Relaxed point defects in Sr3Ga2O6 (I4/mmm)

Each is one defect in a periodic cell, named by the atoms that it adds and removes. Nearby atoms may have rearranged, and its site needn't be the most stable one. Unless it was free, the lattice is the bulk crystal's, which may come from another functional.

One interstitial Li atom (Ga18LiO54Sr27, charge +1), loosely relaxed in r2SCAN:
100
Lattice="11.5524 0 0 0 11.5524 0 5.7762 5.7762 10.084" pbc="T T T"
O 9.626 7.71 1.623
O 3.849 1.934 1.719
O 7.725 1.934 1.675
O 11.529 1.934 1.668
O 1.915 3.847 1.68
O 5.786 3.847 1.677
O 3.85 5.765 1.668
O 7.689 5.793 1.711
O 11.562 5.792 1.71
O 1.949 7.71 1.677
O 5.753 7.711 1.681
O 7.689 9.629 1.709
O 11.562 9.629 1.71
O 3.85 9.656 1.67
O 1.915 11.574 1.679
O 5.786 11.576 1.678
O 9.626 3.899 1.788
O 9.627 11.523 1.788
Ga 1.92 1.934 2.074
Ga 5.779 1.935 2.072
Ga 9.627 1.935 2.109
Ga 1.942 5.764 2.055
Ga 5.758 5.764 2.056
Ga 9.626 5.829 2.12
Ga 9.625 9.592 2.119
Ga 1.941 9.658 2.055
Ga 5.758 9.659 2.055
Sr 3.848 7.712 3.645
Sr 7.531 7.711 3.553
Sr 11.726 7.711 3.551
Sr 3.852 3.855 3.657
Sr 7.688 3.864 3.659
Sr 11.566 3.856 3.657
Sr 3.85 11.567 3.658
Sr 7.691 11.559 3.659
Sr 11.565 11.566 3.658
O 5.753 5.783 3.933
O 13.5 5.785 3.932
O 5.754 9.64 3.932
O 13.499 9.637 3.932
O 5.802 13.487 3.943
O 13.451 13.487 3.944
O 9.628 5.998 4.003
O 9.627 9.422 4.002
O 9.626 13.489 3.973
Li 9.626 7.71 5.026
O 7.699 3.838 6.123
O 11.556 3.84 6.123
O 3.85 3.889 6.113
O 3.851 7.708 6.083
O 7.916 7.709 6.057
O 11.346 7.708 6.058
O 3.849 11.529 6.114
O 7.7 11.579 6.123
O 11.557 11.578 6.124
Sr 5.776 5.773 6.397
Sr 13.475 5.776 6.398
Sr 5.774 9.646 6.397
Sr 13.476 9.641 6.397
Sr 5.77 13.484 6.4
Sr 9.629 13.484 6.414
Sr 13.481 13.486 6.395
Sr 9.626 5.614 6.504
Sr 9.628 9.805 6.504
Ga 7.745 7.709 7.939
Ga 11.511 7.71 7.94
Ga 15.404 7.71 7.948
Ga 7.68 11.578 8
Ga 11.575 11.577 8
Ga 15.403 11.555 7.985
Ga 7.679 15.393 8
Ga 11.575 15.394 8
Ga 15.403 15.416 7.984
O 7.71 5.772 8.349
O 11.544 5.773 8.35
O 5.816 7.71 8.272
O 13.44 7.71 8.276
O 7.71 9.646 8.348
O 11.545 9.647 8.349
O 15.401 13.486 8.334
O 15.403 5.808 8.387
O 9.628 7.71 8.433
O 15.404 9.611 8.387
O 5.763 11.55 8.378
O 9.627 11.582 8.375
O 13.491 11.55 8.38
O 7.681 13.486 8.386
O 11.575 13.486 8.386
O 5.763 15.421 8.379
O 9.627 15.389 8.374
O 13.491 15.421 8.38
Sr 5.769 5.79 10.072
Sr 9.626 5.793 10.079
Sr 13.485 5.791 10.071
Sr 5.768 9.63 10.072
Sr 9.627 9.626 10.079
Sr 13.485 9.629 10.072
Sr 9.628 13.487 10.069
Sr 13.49 13.486 10.065
Sr 17.316 13.486 10.064
